Relaxed structures: P63/m AcCl3(10-10) on P41212 TeO2(100)

1 cell of AcCl3(10-10) on 1 of TeO2(100), with [0001] along [010]; the film is strained by +4.9% and −0.1% in the plane and −3.8% along its normal. The learned potential PET-MAD placed the film on the substrate, for up to three pairs of terminations. DFT then relaxed up to 6 Å on each side of the interface, with the rest of the substrate held and the rest of the film rigid, and the same atoms of each slab alone.

The interface (6 Ac, 18 Cl, 32 O and 16 Te atoms), relaxed in r2SCAN+rVV10:
72
Lattice="4.7759 0 0 0 7.6001 0 0 0 51.2" pbc="T T F"
Te 4.676 7.51 6.587
O 3.181 6.397 6.762
O 4.06 1.507 7.325
O 1.652 4.142 7.558
O 0.884 6.99 8.146
Te 2.242 5.553 8.543
Te 2.477 2.028 8.796
O 3.623 3.411 9.38
O 3.119 0.584 9.886
O 0.723 5.252 9.979
O 1.242 2.409 10.442
Te 0.116 3.823 11.046
Te 4.643 0.014 11.207
O 3.517 6.19 11.757
O 1.731 4.289 12.307
O 4.119 1.411 12.384
O 1.155 7.111 12.883
Te 2.279 5.7 13.43
Te 2.497 1.9 13.649
O 3.62 3.311 14.196
O 0.656 5.211 14.695
O 3.044 0.489 14.772
O 1.233 2.389 15.271
Te 0.109 3.8 15.818
Te 4.667 0 16.037
O 3.543 6.189 16.584
O 1.731 4.289 17.083
O 4.119 1.411 17.16
O 1.155 7.111 17.659
Te 2.279 5.7 18.206
Te 2.497 1.9 18.424
O 3.62 3.311 18.972
O 3.044 0.489 19.548
O 0.656 5.211 19.471
O 1.245 2.374 20.089
Te 0.157 3.821 20.663
Te 4.618 0.064 20.806
O 3.401 6.252 21.373
O 4.073 1.531 21.82
O 1.605 4.366 22.001
O 0.963 7.057 22.544
Te 2.381 5.899 23.016
Te 2.325 1.656 23.196
O 3.123 0.089 23.853
O 3.57 2.857 24.062
O 1.285 1.685 24.901
Te 4.433 2.228 25.709
O 0.179 3.911 26.161
Cl 2.54 6.278 26.651
Cl 2.554 3.145 28.113
Ac 0.167 5.236 28.209
Cl 0.183 0.63 28.609
Cl 2.56 6.042 30.091
Ac 2.563 1.391 30.485
Cl 0.177 3.373 30.63
Cl 0.167 0.204 32.039
Cl 2.558 2.666 33.173
Cl 2.554 7.071 34.478
Ac 0.168 1.445 34.738
Cl 0.166 4.451 35.018
Cl 2.556 2.204 36.536
Ac 2.557 5.216 36.815
Cl 0.166 7.195 37.071
Cl 0.167 4.004 38.378
Cl 2.558 6.465 39.512
Cl 2.555 3.294 40.724
Ac 0.162 5.276 41.048
Cl 0.172 0.689 41.163
Cl 2.558 6.028 42.834
Ac 2.56 1.382 42.976
Cl 0.166 3.438 43.347
Cl 0.167 0.442 44.597

The strained slab of P63/m AcCl3(10-10) alone (6 Ac and 18 Cl atoms), relaxed in r2SCAN+rVV10:
24
Lattice="4.7759 0 0 0 7.6001 0 0 0 30.72" pbc="T T F"
Cl 2.465 6.027 6.363
Cl 2.466 3.057 7.698
Ac 0.077 5.138 7.96
Cl 0.078 0.463 8.253
Cl 2.466 5.892 9.801
Ac 2.466 1.277 10.056
Cl 0.079 3.263 10.268
Cl 0.078 0.085 11.624
Cl 2.469 2.546 12.757
Cl 2.465 6.952 14.063
Ac 0.078 1.326 14.323
Cl 0.076 4.332 14.603
Cl 2.466 2.084 16.121
Ac 2.467 5.097 16.399
Cl 0.076 7.076 16.655
Cl 0.078 3.885 17.963
Cl 2.469 6.346 19.096
Cl 2.466 3.175 20.309
Ac 0.073 5.156 20.633
Cl 0.083 0.57 20.748
Cl 2.469 5.909 22.419
Ac 2.47 1.263 22.561
Cl 0.077 3.318 22.932
Cl 0.078 0.323 24.182
